Relaxed structures from a DFT study of SiClF3 adsorbed on Co/Si-terminated CoSi(100)

They can include metastable forms and reference structures, such as a clean host or a free molecule. Learned potentials proposed many of the starting structures, and made any amorphous part.

A slab (ClCo48F3Si49), relaxed in rev-vdW-DF2 with the first 48 atoms held:
101
Lattice="12.4992 0 0 -3.1248 9.3744 0 0 0 25" pbc="T T F"
Co 0 2.219 6
Co 6.25 2.219 6
Co 3.125 5.344 6
Co 9.374 5.344 6
Co 0 8.469 6
Co 6.25 8.469 6
Si 0.983 0 6.055
Si 7.232 0 6.055
Si 4.107 3.125 6.055
Si 10.357 3.125 6.055
Si 0.983 6.25 6.055
Si 7.232 6.25 6.055
Si 4.687 0.58 6.874
Si 10.937 0.58 6.874
Co 2.468 1.562 6.929
Co 8.718 1.562 6.929
Si 1.562 3.704 6.874
Si 7.812 3.704 6.874
Co -0.657 4.687 6.929
Co 5.593 4.687 6.929
Si -1.562 6.829 6.874
Si 4.687 6.829 6.874
Co 2.468 7.812 6.929
Co 8.718 7.812 6.929
Co 4.687 2.468 8.21
Co 10.937 2.468 8.21
Co 1.562 5.593 8.21
Co 7.812 5.593 8.21
Co -1.562 8.718 8.21
Co 4.687 8.718 8.21
Si 0.58 1.562 8.264
Si 6.829 1.562 8.264
Si 3.704 4.687 8.264
Si 9.954 4.687 8.264
Si 0.58 7.812 8.264
Si 6.829 7.812 8.264
Co 5.344 0 9.139
Co 11.594 0 9.139
Si 3.125 0.983 9.084
Si 9.374 0.983 9.084
Co 2.219 3.125 9.139
Co 8.469 3.125 9.139
Si 0 4.107 9.084
Si 6.25 4.107 9.084
Co -0.906 6.25 9.139
Co 5.344 6.25 9.139
Si 3.125 7.232 9.084
Si 9.374 7.232 9.084
Co 0.015 2.217 10.429
Co 6.266 2.215 10.423
Co 3.136 5.337 10.426
Co 9.385 5.342 10.426
Co 0.014 8.474 10.428
Co 6.262 8.465 10.426
Si 0.984 0.003 10.495
Si 4.112 3.123 10.486
Si 10.357 3.122 10.489
Si 0.983 6.248 10.488
Si 7.233 6.248 10.493
Si 4.111 9.371 10.493
Si 4.706 0.569 11.297
Si 10.943 0.569 11.305
Co 8.737 1.536 11.313
Co 2.48 1.554 11.334
Si 1.575 3.693 11.322
Si 7.819 3.694 11.304
Co -0.645 4.666 11.301
Co 5.613 4.659 11.307
Si -1.559 6.823 11.304
Si 4.694 6.817 11.303
Co 2.485 7.782 11.31
Co 8.734 7.787 11.314
Co 4.743 2.485 12.599
Co 10.983 2.492 12.608
Co 1.602 5.609 12.605
Co 7.855 5.613 12.612
Co -1.518 8.738 12.612
Co 4.733 8.734 12.61
Si 0.603 1.541 12.838
Si 6.864 1.543 12.844
Si 3.726 4.655 12.812
Si 9.979 4.675 12.836
Si 0.612 7.786 12.842
Si 6.855 7.789 12.844
Si 3.242 0.916 13.446
Co 8.464 3.073 13.409
Si 0.068 4.082 13.445
Co -0.917 6.202 13.413
Co 5.328 6.189 13.408
Co 2.223 9.317 13.401
Co 8.459 9.323 13.413
Si 9.472 0.947 13.478
Co 2.218 3.045 13.492
Si 6.345 4.069 13.474
Si 3.22 7.186 13.474
Si 9.468 7.197 13.481
Cl 2.542 3.411 15.935
F -0.047 2.029 16.445
F 2.053 0.547 16.597
Si 1.46 1.975 16.898
F 1.542 2.248 18.448

A slab (ClCo48F3Si49), relaxed in rev-vdW-DF2 with the first 48 atoms held:
101
Lattice="12.4992 0 0 -3.1248 9.3744 0 0 0 25" pbc="T T F"
Co 0 2.219 6
Co 6.25 2.219 6
Co 3.125 5.344 6
Co 9.374 5.344 6
Co 0 8.469 6
Co 6.25 8.469 6
Si 0.983 0 6.055
Si 7.232 0 6.055
Si 4.107 3.125 6.055
Si 10.357 3.125 6.055
Si 0.983 6.25 6.055
Si 7.232 6.25 6.055
Si 4.687 0.58 6.874
Si 10.937 0.58 6.874
Co 2.468 1.562 6.929
Co 8.718 1.562 6.929
Si 1.562 3.704 6.874
Si 7.812 3.704 6.874
Co -0.657 4.687 6.929
Co 5.593 4.687 6.929
Si -1.562 6.829 6.874
Si 4.687 6.829 6.874
Co 2.468 7.812 6.929
Co 8.718 7.812 6.929
Co 4.687 2.468 8.21
Co 10.937 2.468 8.21
Co 1.562 5.593 8.21
Co 7.812 5.593 8.21
Co -1.562 8.718 8.21
Co 4.687 8.718 8.21
Si 0.58 1.562 8.264
Si 6.829 1.562 8.264
Si 3.704 4.687 8.264
Si 9.954 4.687 8.264
Si 0.58 7.812 8.264
Si 6.829 7.812 8.264
Co 5.344 0 9.139
Co 11.594 0 9.139
Si 3.125 0.983 9.084
Si 9.374 0.983 9.084
Co 2.219 3.125 9.139
Co 8.469 3.125 9.139
Si 0 4.107 9.084
Si 6.25 4.107 9.084
Co -0.906 6.25 9.139
Co 5.344 6.25 9.139
Si 3.125 7.232 9.084
Si 9.374 7.232 9.084
Co 0.011 2.212 10.426
Co 6.26 2.217 10.426
Co 3.137 5.34 10.426
Co 9.388 5.349 10.428
Co 0.017 8.464 10.423
Co 6.264 8.466 10.429
Si 4.108 3.123 10.493
Si 10.358 3.123 10.488
Si 0.986 6.246 10.493
Si 7.234 6.252 10.495
Si -2.138 9.373 10.486
Si 4.108 9.371 10.489
Si 4.694 0.569 11.304
Si 10.95 0.568 11.322
Co 2.488 1.534 11.307
Co 8.729 1.541 11.301
Si 1.569 3.692 11.303
Si 7.816 3.698 11.304
Co -0.64 4.657 11.311
Co 5.609 4.662 11.314
Si -1.543 6.818 11.296
Si 4.694 6.818 11.305
Co 2.488 7.785 11.313
Co 8.73 7.803 11.334
Co 4.731 2.488 12.612
Co 10.976 2.484 12.605
Co 1.608 5.609 12.61
Co 7.856 5.613 12.612
Co -1.507 8.735 12.599
Co 4.734 8.741 12.608
Si 0.601 1.531 12.812
Si 6.854 1.549 12.836
Si 3.73 4.664 12.844
Si 9.986 4.661 12.842
Si 0.614 7.793 12.843
Si 6.853 7.791 12.838
Si 9.443 0.957 13.446
Co 2.203 3.064 13.408
Co 8.457 3.077 13.413
Co -0.902 6.192 13.4
Co 5.334 6.198 13.413
Si 9.492 7.166 13.445
Co 2.215 9.322 13.409
Si 3.22 0.944 13.474
Si 0.095 4.061 13.474
Si 6.344 4.072 13.481
Si 3.222 7.196 13.478
Co 8.468 9.294 13.491
Cl 11.921 0.281 15.936
F 6.222 8.245 16.446
F 8.338 6.784 16.59
Si 7.73 8.205 16.896
F 7.813 8.473 18.447

A slab (ClCo48F3Si49), relaxed in rev-vdW-DF2 with the first 48 atoms held:
101
Lattice="12.4992 0 0 -3.1248 9.3744 0 0 0 25" pbc="T T F"
Co 0 2.219 6
Co 6.25 2.219 6
Co 3.125 5.344 6
Co 9.374 5.344 6
Co 0 8.469 6
Co 6.25 8.469 6
Si 0.983 0 6.055
Si 7.232 0 6.055
Si 4.107 3.125 6.055
Si 10.357 3.125 6.055
Si 0.983 6.25 6.055
Si 7.232 6.25 6.055
Si 4.687 0.58 6.874
Si 10.937 0.58 6.874
Co 2.468 1.562 6.929
Co 8.718 1.562 6.929
Si 1.562 3.704 6.874
Si 7.812 3.704 6.874
Co -0.657 4.687 6.929
Co 5.593 4.687 6.929
Si -1.562 6.829 6.874
Si 4.687 6.829 6.874
Co 2.468 7.812 6.929
Co 8.718 7.812 6.929
Co 4.687 2.468 8.21
Co 10.937 2.468 8.21
Co 1.562 5.593 8.21
Co 7.812 5.593 8.21
Co -1.562 8.718 8.21
Co 4.687 8.718 8.21
Si 0.58 1.562 8.264
Si 6.829 1.562 8.264
Si 3.704 4.687 8.264
Si 9.954 4.687 8.264
Si 0.58 7.812 8.264
Si 6.829 7.812 8.264
Co 5.344 0 9.139
Co 11.594 0 9.139
Si 3.125 0.983 9.084
Si 9.374 0.983 9.084
Co 2.219 3.125 9.139
Co 8.469 3.125 9.139
Si 0 4.107 9.084
Si 6.25 4.107 9.084
Co -0.906 6.25 9.139
Co 5.344 6.25 9.139
Si 3.125 7.232 9.084
Si 9.374 7.232 9.084
Co 0.012 2.217 10.426
Co 6.261 2.215 10.427
Co 3.137 5.343 10.427
Co 9.387 5.341 10.426
Co 0.013 8.466 10.427
Co 6.263 8.465 10.425
Si 4.108 3.123 10.491
Si 10.358 3.123 10.493
Si 0.984 6.248 10.494
Si 7.234 6.248 10.492
Si -2.141 9.372 10.492
Si 4.11 9.371 10.49
Si 4.694 0.569 11.308
Si 10.945 0.57 11.303
Co 2.484 1.538 11.31
Co 8.737 1.536 11.31
Si 1.569 3.696 11.305
Si 7.819 3.695 11.303
Co -0.639 4.661 11.313
Co 5.61 4.661 11.31
Si -1.556 6.819 11.305
Si 4.697 6.82 11.302
Co 2.485 7.789 11.317
Co 8.736 7.786 11.312
Co 4.732 2.49 12.609
Co 10.983 2.49 12.611
Co 1.609 5.615 12.612
Co 7.86 5.614 12.611
Co -1.516 8.74 12.61
Co 4.737 8.739 12.608
Si 0.609 1.546 12.838
Si 6.856 1.541 12.818
Si 3.735 4.667 12.841
Si 9.982 4.667 12.841
Si 0.607 7.793 12.838
Si 6.861 7.793 12.84
Co 2.212 3.075 13.41
Co 8.459 3.069 13.407
Co -0.913 6.198 13.41
Co 5.341 6.197 13.406
Co 2.214 9.319 13.42
Co 8.465 9.322 13.407
Si 9.475 0.943 13.471
Si 3.215 0.951 13.469
Si 0.098 4.072 13.478
Si 6.346 4.072 13.471
Si 3.229 7.188 13.467
Si 9.473 7.197 13.477
F 5.705 0.197 16.147
F 7.724 1.713 16.626
F 5.352 2.7 16.613
Si 6.215 1.436 16.995
Cl 6.038 1.03 18.957

A slab (ClCo48F3Si49), relaxed in rev-vdW-DF2 with the first 48 atoms held:
101
Lattice="12.4992 0 0 -3.1248 9.3744 0 0 0 25" pbc="T T F"
Co 0 2.219 6
Co 6.25 2.219 6
Co 3.125 5.344 6
Co 9.374 5.344 6
Co 0 8.469 6
Co 6.25 8.469 6
Si 0.983 0 6.055
Si 7.232 0 6.055
Si 4.107 3.125 6.055
Si 10.357 3.125 6.055
Si 0.983 6.25 6.055
Si 7.232 6.25 6.055
Si 4.687 0.58 6.874
Si 10.937 0.58 6.874
Co 2.468 1.562 6.929
Co 8.718 1.562 6.929
Si 1.562 3.704 6.874
Si 7.812 3.704 6.874
Co -0.657 4.687 6.929
Co 5.593 4.687 6.929
Si -1.562 6.829 6.874
Si 4.687 6.829 6.874
Co 2.468 7.812 6.929
Co 8.718 7.812 6.929
Co 4.687 2.468 8.21
Co 10.937 2.468 8.21
Co 1.562 5.593 8.21
Co 7.812 5.593 8.21
Co -1.562 8.718 8.21
Co 4.687 8.718 8.21
Si 0.58 1.562 8.264
Si 6.829 1.562 8.264
Si 3.704 4.687 8.264
Si 9.954 4.687 8.264
Si 0.58 7.812 8.264
Si 6.829 7.812 8.264
Co 5.344 0 9.139
Co 11.594 0 9.139
Si 3.125 0.983 9.084
Si 9.374 0.983 9.084
Co 2.219 3.125 9.139
Co 8.469 3.125 9.139
Si 0 4.107 9.084
Si 6.25 4.107 9.084
Co -0.906 6.25 9.139
Co 5.344 6.25 9.139
Si 3.125 7.232 9.084
Si 9.374 7.232 9.084
Co 0.015 2.217 10.429
Co 6.266 2.215 10.423
Co 3.136 5.337 10.426
Co 9.385 5.342 10.426
Co 0.014 8.474 10.428
Co 6.262 8.465 10.426
Si 0.984 0.002 10.495
Si 4.112 3.123 10.486
Si 10.357 3.122 10.489
Si 0.983 6.248 10.488
Si 7.233 6.248 10.493
Si 4.111 9.371 10.493
Si 4.706 0.569 11.297
Si 10.943 0.569 11.305
Co 8.737 1.536 11.313
Co 2.48 1.554 11.334
Si 1.575 3.693 11.322
Si 7.819 3.694 11.304
Co -0.645 4.666 11.301
Co 5.612 4.659 11.307
Si -1.559 6.823 11.304
Si 4.694 6.817 11.303
Co 2.485 7.782 11.311
Co 8.733 7.787 11.314
Co 4.742 2.485 12.599
Co 10.983 2.492 12.608
Co 1.602 5.609 12.605
Co 7.855 5.613 12.612
Co -1.518 8.738 12.612
Co 4.733 8.734 12.611
Si 0.603 1.541 12.838
Si 6.863 1.543 12.843
Si 3.725 4.655 12.813
Si 9.979 4.674 12.836
Si 0.612 7.786 12.842
Si 6.855 7.789 12.844
Si 3.242 0.917 13.447
Co 8.464 3.072 13.409
Si 0.068 4.082 13.444
Co -0.917 6.202 13.413
Co 5.328 6.189 13.408
Co 2.223 9.317 13.401
Co 8.459 9.323 13.413
Si 9.472 0.947 13.478
Co 2.217 3.045 13.492
Si 6.345 4.069 13.474
Si 3.22 7.186 13.474
Si 9.468 7.197 13.481
Cl 2.54 3.406 15.935
F -0.081 2.082 16.441
F 1.987 0.553 16.595
Si 1.424 1.994 16.895
F 1.51 2.264 18.446

A slab (ClCo48F3Si49), relaxed in rev-vdW-DF2 with the first 48 atoms held:
101
Lattice="12.4992 0 0 -3.1248 9.3744 0 0 0 25" pbc="T T F"
Co 0 2.219 6
Co 6.25 2.219 6
Co 3.125 5.344 6
Co 9.374 5.344 6
Co 0 8.469 6
Co 6.25 8.469 6
Si 0.983 0 6.055
Si 7.232 0 6.055
Si 4.107 3.125 6.055
Si 10.357 3.125 6.055
Si 0.983 6.25 6.055
Si 7.232 6.25 6.055
Si 4.687 0.58 6.874
Si 10.937 0.58 6.874
Co 2.468 1.562 6.929
Co 8.718 1.562 6.929
Si 1.562 3.704 6.874
Si 7.812 3.704 6.874
Co -0.657 4.687 6.929
Co 5.593 4.687 6.929
Si -1.562 6.829 6.874
Si 4.687 6.829 6.874
Co 2.468 7.812 6.929
Co 8.718 7.812 6.929
Co 4.687 2.468 8.21
Co 10.937 2.468 8.21
Co 1.562 5.593 8.21
Co 7.812 5.593 8.21
Co -1.562 8.718 8.21
Co 4.687 8.718 8.21
Si 0.58 1.562 8.264
Si 6.829 1.562 8.264
Si 3.704 4.687 8.264
Si 9.954 4.687 8.264
Si 0.58 7.812 8.264
Si 6.829 7.812 8.264
Co 5.344 0 9.139
Co 11.594 0 9.139
Si 3.125 0.983 9.084
Si 9.374 0.983 9.084
Co 2.219 3.125 9.139
Co 8.469 3.125 9.139
Si 0 4.107 9.084
Si 6.25 4.107 9.084
Co -0.906 6.25 9.139
Co 5.344 6.25 9.139
Si 3.125 7.232 9.084
Si 9.374 7.232 9.084
Co 0.015 2.217 10.429
Co 6.266 2.214 10.423
Co 3.136 5.337 10.426
Co 9.385 5.341 10.426
Co 0.014 8.474 10.428
Co 6.262 8.465 10.426
Si 0.984 0.003 10.495
Si 4.112 3.123 10.486
Si 10.357 3.122 10.49
Si 0.983 6.249 10.487
Si 7.233 6.248 10.494
Si 4.111 9.371 10.493
Si 4.706 0.569 11.297
Si 10.944 0.569 11.305
Co 8.737 1.536 11.313
Co 2.48 1.554 11.334
Si 1.576 3.693 11.322
Si 7.819 3.694 11.305
Co -0.645 4.666 11.301
Co 5.613 4.659 11.307
Si -1.559 6.822 11.304
Si 4.694 6.817 11.303
Co 2.485 7.782 11.31
Co 8.734 7.787 11.314
Co 4.743 2.485 12.599
Co 10.984 2.492 12.608
Co 1.602 5.611 12.604
Co 7.856 5.613 12.612
Co -1.518 8.738 12.611
Co 4.733 8.734 12.611
Si 0.604 1.541 12.84
Si 6.863 1.543 12.843
Si 3.726 4.656 12.811
Si 9.979 4.674 12.837
Si 0.612 7.786 12.841
Si 6.855 7.789 12.844
Si 3.242 0.917 13.448
Co 8.465 3.072 13.409
Si 0.07 4.083 13.445
Co -0.917 6.201 13.412
Co 5.328 6.189 13.408
Co 2.223 9.317 13.402
Co 8.46 9.323 13.412
Si 9.473 0.946 13.478
Co 2.218 3.047 13.491
Si 6.345 4.069 13.474
Si 3.22 7.186 13.474
Si 9.469 7.197 13.481
Cl 2.578 3.399 15.931
F 1.722 0.61 16.539
F -0.157 2.371 16.503
Si 1.343 2.095 16.898
F 1.513 2.308 18.451
